Relaxed structures from a DFT study of the reaction PH3(g) + CH3* → PH2* + CH4(g) (exchange with a surface group; the molecule's H atom bonds to the surface group's C atom, and the rest of the molecule stays on the surface) at a surface Ga atom at the trench's edge on otherwise clean GaAs(001)-β2(2×4)

They can include metastable forms and reference structures, such as a clean host or a free molecule. Learned potentials proposed many of the starting structures, and made any amorphous part.

A slab (As56CGa44H31P), relaxed in r2SCAN+rVV10 with the first 56 atoms held:
133
Lattice="15.9741 0 0 0 15.9741 0 0 0 25" pbc="T T F"
H 0.833 0 6
H 3.16 0 6
H 7.154 0 6
H 8.82 0 6
H 11.147 0 6
H 15.141 0 6
H 3.16 3.994 6
H 4.827 3.994 6
H 7.154 3.994 6
H 11.147 3.994 6
H 12.814 3.994 6
H 15.141 3.994 6
H 0.833 7.987 6
H 3.16 7.987 6
H 7.154 7.987 6
H 8.82 7.987 6
H 11.147 7.987 6
H 15.141 7.987 6
H 3.16 11.981 6
H 4.827 11.981 6
H 7.154 11.981 6
H 11.147 11.981 6
H 12.814 11.981 6
H 15.141 11.981 6
As 1.997 0 6.994
As 5.99 0 6.994
As 9.984 0 6.994
As 13.977 0 6.994
As 1.997 3.994 6.994
As 5.99 3.994 6.994
As 9.984 3.994 6.994
As 13.977 3.994 6.994
As 1.997 7.987 6.994
As 5.99 7.987 6.994
As 9.984 7.987 6.994
As 13.977 7.987 6.994
As 1.997 11.981 6.994
As 5.99 11.981 6.994
As 9.984 11.981 6.994
As 13.977 11.981 6.994
Ga 1.997 1.997 8.406
Ga 5.99 1.997 8.406
Ga 9.984 1.997 8.406
Ga 13.977 1.997 8.406
Ga 1.997 5.99 8.406
Ga 5.99 5.99 8.406
Ga 9.984 5.99 8.406
Ga 13.977 5.99 8.406
Ga 1.997 9.984 8.406
Ga 5.99 9.984 8.406
Ga 9.984 9.984 8.406
Ga 13.977 9.984 8.406
Ga 1.997 13.977 8.406
Ga 5.99 13.977 8.406
Ga 9.984 13.977 8.406
Ga 13.977 13.977 8.406
As 4.012 2.002 9.807
As 11.974 1.967 9.756
As 0.047 2.077 9.759
As 8.003 2.087 9.808
As 8.004 5.918 9.808
As 4.013 5.977 9.809
As 4.013 9.999 9.807
As 8.008 10.037 9.818
As 11.973 9.954 9.761
As 0.048 10.061 9.757
As 8.003 13.887 9.808
As 4.015 13.966 9.811
As 12.048 5.992 9.91
As 15.953 5.952 9.9
As 15.958 13.949 9.894
As 12.048 13.983 9.899
Ga 8.055 0 11.059
Ga 4.074 7.99 11.145
Ga 8.102 7.967 11.12
Ga 4.078 -0.001 11.16
Ga 12.332 0.077 11.222
Ga 15.782 0.11 11.167
Ga 15.781 8.091 11.161
Ga 12.155 3.878 11.29
Ga 4.091 3.985 11.28
Ga 12.272 8.07 11.251
Ga 12.176 11.888 11.267
Ga 15.944 11.917 11.329
Ga 4.109 11.981 11.289
Ga 8.055 11.961 11.345
Ga 15.902 3.919 11.35
Ga 8.07 4.012 11.35
As 10.15 0 12.405
As 1.945 8.002 12.447
As 1.95 0.013 12.455
As 10.147 7.949 12.48
As 6.083 7.999 12.456
As 6.091 15.971 12.463
As 14.07 0.736 12.818
As 14.022 3.274 12.811
As 2.081 3.982 12.759
As 6.059 3.97 12.825
As 10.069 3.999 12.763
As 14.066 8.744 12.8
As 14.052 11.283 12.771
As 2.094 11.982 12.762
As 6.068 11.975 12.847
As 10.077 11.969 12.76
Ga 2.686 1.85 13.825
Ga 9.5 1.856 13.784
Ga 2.631 6.133 13.798
Ga 2.666 9.842 13.819
Ga 2.677 14.131 13.803
Ga 9.49 14.12 13.778
Ga 5.933 6.164 14.028
Ga 9.741 9.825 13.957
Ga 6.089 1.783 14.108
Ga 10.191 6.104 14.107
Ga 6.06 9.779 14.107
Ga 6.087 14.175 14.097
H 12.57 6.602 14.928
As 8.041 6.816 15.198
H 12.888 10.57 15.169
C 11.731 6.038 15.342
H 12.049 5.004 15.472
P 11.672 9.942 15.519
As 4.142 1.245 15.613
As 8.056 1.248 15.592
As 4.081 6.727 15.601
As 4.107 9.238 15.61
As 8.005 9.271 15.592
As 4.136 14.712 15.598
As 8.05 14.711 15.589
H 12.13 8.755 16.121
H 11.467 6.446 16.318
H 7.991 6.358 16.639
H 11.318 10.678 16.668

A slab (As56CGa44H31P), relaxed in r2SCAN+rVV10 with the first 56 atoms held:
133
Lattice="15.9741 0 0 0 15.9741 0 0 0 25" pbc="T T F"
H 0.833 0 6
H 3.16 0 6
H 7.154 0 6
H 8.82 0 6
H 11.147 0 6
H 15.141 0 6
H 3.16 3.994 6
H 4.827 3.994 6
H 7.154 3.994 6
H 11.147 3.994 6
H 12.814 3.994 6
H 15.141 3.994 6
H 0.833 7.987 6
H 3.16 7.987 6
H 7.154 7.987 6
H 8.82 7.987 6
H 11.147 7.987 6
H 15.141 7.987 6
H 3.16 11.981 6
H 4.827 11.981 6
H 7.154 11.981 6
H 11.147 11.981 6
H 12.814 11.981 6
H 15.141 11.981 6
As 1.997 0 6.994
As 5.99 0 6.994
As 9.984 0 6.994
As 13.977 0 6.994
As 1.997 3.994 6.994
As 5.99 3.994 6.994
As 9.984 3.994 6.994
As 13.977 3.994 6.994
As 1.997 7.987 6.994
As 5.99 7.987 6.994
As 9.984 7.987 6.994
As 13.977 7.987 6.994
As 1.997 11.981 6.994
As 5.99 11.981 6.994
As 9.984 11.981 6.994
As 13.977 11.981 6.994
Ga 1.997 1.997 8.406
Ga 5.99 1.997 8.406
Ga 9.984 1.997 8.406
Ga 13.977 1.997 8.406
Ga 1.997 5.99 8.406
Ga 5.99 5.99 8.406
Ga 9.984 5.99 8.406
Ga 13.977 5.99 8.406
Ga 1.997 9.984 8.406
Ga 5.99 9.984 8.406
Ga 9.984 9.984 8.406
Ga 13.977 9.984 8.406
Ga 1.997 13.977 8.406
Ga 5.99 13.977 8.406
Ga 9.984 13.977 8.406
Ga 13.977 13.977 8.406
As 4.013 2.004 9.807
As 11.974 1.964 9.757
As 0.047 2.073 9.759
As 8.004 2.091 9.809
As 8.005 5.922 9.81
As 4.014 5.977 9.809
As 11.973 9.947 9.761
As 4.012 10 9.806
As 8.007 10.041 9.816
As 0.047 10.067 9.757
As 8.002 13.892 9.807
As 4.014 13.969 9.811
As 15.957 5.945 9.893
As 12.047 5.988 9.91
As 15.954 13.941 9.9
As 12.049 13.978 9.9
Ga 8.056 0.005 11.06
Ga 4.077 7.99 11.144
Ga 8.103 7.973 11.12
Ga 15.793 8.086 11.139
Ga 4.078 0 11.16
Ga 12.332 0.074 11.223
Ga 15.782 0.106 11.165
Ga 12.158 3.876 11.289
Ga 15.904 3.916 11.349
Ga 4.094 3.987 11.281
Ga 12.272 8.062 11.25
Ga 12.177 11.879 11.267
Ga 4.102 11.984 11.288
Ga 8.051 11.966 11.342
Ga 8.074 4.016 11.354
Ga 15.924 11.91 11.351
As 10.15 0.005 12.407
As 1.948 8.002 12.441
As 1.95 0.013 12.454
As 6.092 0.002 12.464
As 6.084 8.003 12.456
As 10.147 7.961 12.485
As 14.073 0.734 12.817
As 14.025 3.272 12.811
As 2.082 3.982 12.758
As 6.062 3.976 12.828
As 10.073 4.005 12.769
As 14.086 8.707 12.781
As 14.027 11.247 12.795
As 2.089 11.983 12.764
As 6.062 11.981 12.843
As 10.072 11.975 12.752
Ga 2.686 1.85 13.825
Ga 9.501 1.862 13.788
Ga 2.631 6.135 13.795
Ga 2.663 9.842 13.817
Ga 2.677 14.132 13.805
Ga 9.486 14.123 13.776
Ga 5.933 6.171 14.032
Ga 9.738 9.843 13.959
Ga 6.089 1.786 14.11
Ga 10.176 6.118 14.106
Ga 6.052 9.788 14.101
Ga 6.086 14.179 14.096
H 12.627 5.884 14.75
As 8.036 6.839 15.209
C 11.716 6.054 15.327
H 12.99 9.535 15.275
P 11.677 9.971 15.549
As 4.141 1.248 15.614
As 8.056 1.252 15.595
As 4.077 6.729 15.601
As 4.103 9.24 15.608
As 7.995 9.296 15.59
As 4.136 14.714 15.599
As 8.049 14.716 15.591
H 11.817 6.984 15.89
H 11.597 5.233 16.037
H 11.923 11.27 16.032
H 7.986 6.385 16.649
H 11.427 9.316 16.773

A slab (As56Ga44H27P), relaxed in r2SCAN+rVV10 with the first 56 atoms held:
128
Lattice="15.9741 0 0 0 15.9741 0 0 0 25" pbc="T T F"
H 0.833 0 6
H 3.16 0 6
H 7.154 0 6
H 8.82 0 6
H 11.147 0 6
H 15.141 0 6
H 3.16 3.994 6
H 4.827 3.994 6
H 7.154 3.994 6
H 11.147 3.994 6
H 12.814 3.994 6
H 15.141 3.994 6
H 0.833 7.987 6
H 3.16 7.987 6
H 7.154 7.987 6
H 8.82 7.987 6
H 11.147 7.987 6
H 15.141 7.987 6
H 3.16 11.981 6
H 4.827 11.981 6
H 7.154 11.981 6
H 11.147 11.981 6
H 12.814 11.981 6
H 15.141 11.981 6
As 1.997 0 6.994
As 5.99 0 6.994
As 9.984 0 6.994
As 13.977 0 6.994
As 1.997 3.994 6.994
As 5.99 3.994 6.994
As 9.984 3.994 6.994
As 13.977 3.994 6.994
As 1.997 7.987 6.994
As 5.99 7.987 6.994
As 9.984 7.987 6.994
As 13.977 7.987 6.994
As 1.997 11.981 6.994
As 5.99 11.981 6.994
As 9.984 11.981 6.994
As 13.977 11.981 6.994
Ga 1.997 1.997 8.406
Ga 5.99 1.997 8.406
Ga 9.984 1.997 8.406
Ga 13.977 1.997 8.406
Ga 1.997 5.99 8.406
Ga 5.99 5.99 8.406
Ga 9.984 5.99 8.406
Ga 13.977 5.99 8.406
Ga 1.997 9.984 8.406
Ga 5.99 9.984 8.406
Ga 9.984 9.984 8.406
Ga 13.977 9.984 8.406
Ga 1.997 13.977 8.406
Ga 5.99 13.977 8.406
Ga 9.984 13.977 8.406
Ga 13.977 13.977 8.406
As 11.971 1.947 9.768
As 4.013 1.997 9.806
As 0.048 2.076 9.751
As 8.004 2.074 9.812
As 8.005 5.889 9.813
As 4.014 5.973 9.81
As 4.013 9.998 9.806
As 11.974 9.962 9.754
As 0.047 10.065 9.757
As 8.004 10.074 9.811
As 8.007 13.931 9.821
As 4.014 13.966 9.807
As 15.955 5.949 9.895
As 12.045 5.981 9.905
As 15.957 13.936 9.889
As 12.046 13.988 9.906
Ga 8.045 7.976 11.046
Ga 8.094 0.028 11.14
Ga 15.78 0.102 11.144
Ga 4.062 7.987 11.141
Ga 12.358 8.065 11.197
Ga 15.78 8.091 11.15
Ga 4.084 15.967 11.163
Ga 12.275 0.064 11.279
Ga 12.17 3.874 11.287
Ga 15.901 3.915 11.343
Ga 4.088 3.979 11.281
Ga 12.204 11.89 11.263
Ga 15.915 11.911 11.344
Ga 4.096 11.983 11.285
Ga 8.051 12.002 11.347
Ga 8.07 3.977 11.373
As 1.946 0.009 12.432
As 1.939 8.005 12.445
As 10.165 8.039 12.384
As 10.139 0.084 12.514
As 6.079 7.993 12.456
As 6.081 15.971 12.476
As 14.089 0.723 12.799
As 14.032 3.265 12.808
As 10.087 3.849 12.793
As 6.051 3.935 12.837
As 2.074 3.971 12.751
As 14.076 8.725 12.809
As 14.033 11.262 12.808
As 2.083 11.987 12.755
As 6.056 11.994 12.843
As 10.088 12.017 12.774
Ga 9.733 6.057 13.641
Ga 2.651 1.834 13.834
Ga 2.608 6.125 13.787
Ga 2.661 9.853 13.808
Ga 9.498 9.886 13.786
Ga 2.657 14.139 13.804
Ga 9.456 14.168 13.829
Ga 5.87 6.131 13.998
Ga 6.041 9.8 14.081
Ga 6.061 14.19 14.128
Ga 6.07 1.746 14.16
Ga 9.929 1.777 14.314
H 12.706 1.459 15.069
As 7.997 6.849 15.189
As 4.078 1.246 15.63
As 4.064 6.728 15.594
As 4.115 9.237 15.599
As 8.032 9.288 15.591
As 4.09 14.712 15.614
As 7.994 14.706 15.645
As 7.946 1.236 15.66
P 11.675 2.052 15.846
H 11.349 0.833 16.505
H 8.195 6.296 16.578
